Relaxed point defects in Ba3Fe10SnO20 (C2/m)

Each is one defect in a periodic cell, named by the atoms that it adds and removes. Nearby atoms may have rearranged, and its site needn't be the most stable one. Unless it was free, the lattice is the bulk crystal's, which may come from another functional.

One interstitial O atom (Ba12Fe40O81Sn4), relaxed in r2SCAN+U with the lattice free:
137
Lattice="3.2204 -0.0012 -9.9851 6.4751 11.8933 -19.9574 19.3118 0.0448 -9.9557" pbc="T T T"
O 26.515 11.914 -37.359
O 25.504 10.327 -34.859
Sn 19.441 11.885 -34.896
Fe 24.372 10.242 -33.377
O 22.619 10.469 -32.985
O 24.951 11.79 -32.636
Fe 26.533 7.657 -32.394
O 25.126 9.009 -32.026
O 17.349 11.895 -31.907
Fe 23.817 8.627 -30.728
O 19.147 10.472 -30.492
Sn 25.739 6.007 -29.889
O 23.514 10.247 -29.846
O 16.38 10.464 -29.365
O 24.343 7.456 -29.319
Fe 19.693 9.324 -29.093
Ba 13.805 11.874 -28.587
O 21.025 10.261 -28.228
Fe 22.87 10.267 -28.097
O 18.182 11.894 -27.967
O 18.357 8.931 -27.825
Fe 24.89 7.625 -27.378
Fe 16.967 10.279 -27.419
O 15.449 9.045 -27.101
O 23.735 5.959 -26.877
O 23.307 8.813 -26.931
O 15.776 11.9 -26.88
O 20.858 7.525 -26.621
Fe 18.971 7.563 -26.645
Fe 10.906 10.297 -26.64
O 12.75 10.267 -26.508
Fe 14.165 9.349 -25.76
Fe 21.94 8.618 -25.637
O 17.628 10.452 -25.475
O 18.188 7.607 -24.956
O 13.877 7.664 -25.005
Sn 24.121 6.023 -24.899
O 10.304 10.236 -24.87
O 20.393 8.958 -24.542
O 14.81 10.456 -24.367
O 22.743 4.562 -24.334
O 22.743 7.457 -24.334
Fe 10.029 8.547 -24.109
Fe 18.322 9.298 -24.113
Ba 20.172 6.045 -23.589
Ba 12.22 11.902 -23.641
O 11.435 7.627 -23.346
Fe 13.275 7.6 -23.239
O 16.903 9.059 -22.849
O 8.761 8.826 -22.748
O 13.818 5.957 -22.571
Fe 23.334 4.374 -22.409
O 16.962 6.001 -22.394
Fe 15.392 10.283 -22.446
O 13.924 8.971 -22.071
O 21.922 3 -22.049
O 22.104 6 -21.875
Fe 17.381 4.355 -21.663
Fe 17.417 7.646 -21.682
O 19.257 7.69 -21.595
Fe 9.359 10.255 -21.64
O 11.203 10.276 -21.601
O 19.214 4.295 -21.481
Ba 10.388 6.001 -21.262
Fe 12.577 9.351 -20.795
Fe 20.621 3.377 -20.729
O 7.788 7.422 -20.494
Ba 6.517 11.797 -20.052
O 12.256 4.278 -20.015
Ba 14.493 6.034 -19.953
O 12.209 7.694 -20.008
O 20.402 1.694 -19.933
O 16.701 4.313 -19.926
O 16.798 7.679 -19.921
O 8.774 10.173 -19.864
O 21.176 4.529 -19.329
Fe 16.46 2.634 -19.153
Fe 8.379 8.524 -19.076
Ba 18.609 5.966 -18.655
O 17.888 1.704 -18.442
O 9.82 4.336 -18.341
O 9.771 7.618 -18.282
Fe 19.724 1.662 -18.195
Fe 11.659 4.348 -18.246
Fe 11.618 7.622 -18.233
O 6.846 5.993 -17.962
O 15.192 2.894 -17.792
O 7.024 8.918 -17.808
O 12.177 5.99 -17.559
Fe 13.705 1.635 -17.447
O 15.298 5.94 -17.404
O 12.274 2.956 -17.08
O 20.345 3.018 -17.006
Fe 15.796 4.317 -16.671
O 17.635 4.285 -16.652
Ba 16.909 0.115 -16.374
Ba 8.792 5.964 -16.267
Fe 10.939 2.569 -15.803
Fe 18.987 3.429 -15.758
O 14.317 1.459 -15.518
O 6.214 4.534 -15.487
O 6.193 7.422 -15.516
O 18.604 1.775 -14.98
O 10.568 4.227 -15.023
O 15.204 4.268 -14.904
Ba 12.861 5.909 -14.933
O 11.548 1.444 -14.414
Fe 14.851 2.613 -14.114
Fe 6.821 3.407 -14.1
O 8.163 4.354 -13.27
Fe 18.014 1.642 -13.222
O 16.192 1.731 -13.224
Fe 10.005 4.328 -13.244
O 13.318 0.048 -12.96
O 5.222 5.957 -12.971
O 5.476 3.017 -12.833
O 13.504 2.995 -12.849
Fe 12.081 1.647 -12.485
O 10.594 2.902 -12.129
Fe 6.086 1.644 -11.648
O 7.925 1.653 -11.588
Ba 15.172 0.107 -11.118
Fe 9.298 2.593 -10.798
O 12.638 1.486 -10.543
O 4.597 4.517 -10.525
Sn 11.27 0.022 -9.979
O 5.496 1.712 -9.881
O 9.898 1.469 -9.392
Fe 5.217 3.399 -9.128
O 3.942 3.105 -7.778
O 3.922 0.041 -7.396
Fe 2.44 4.336 -7.434
Fe 4.523 1.652 -6.697
O 6.367 1.628 -6.643
Ba 1.673 0.155 -4.941
O 3.972 1.754 -4.91
O 2.274 0.004 -2.302
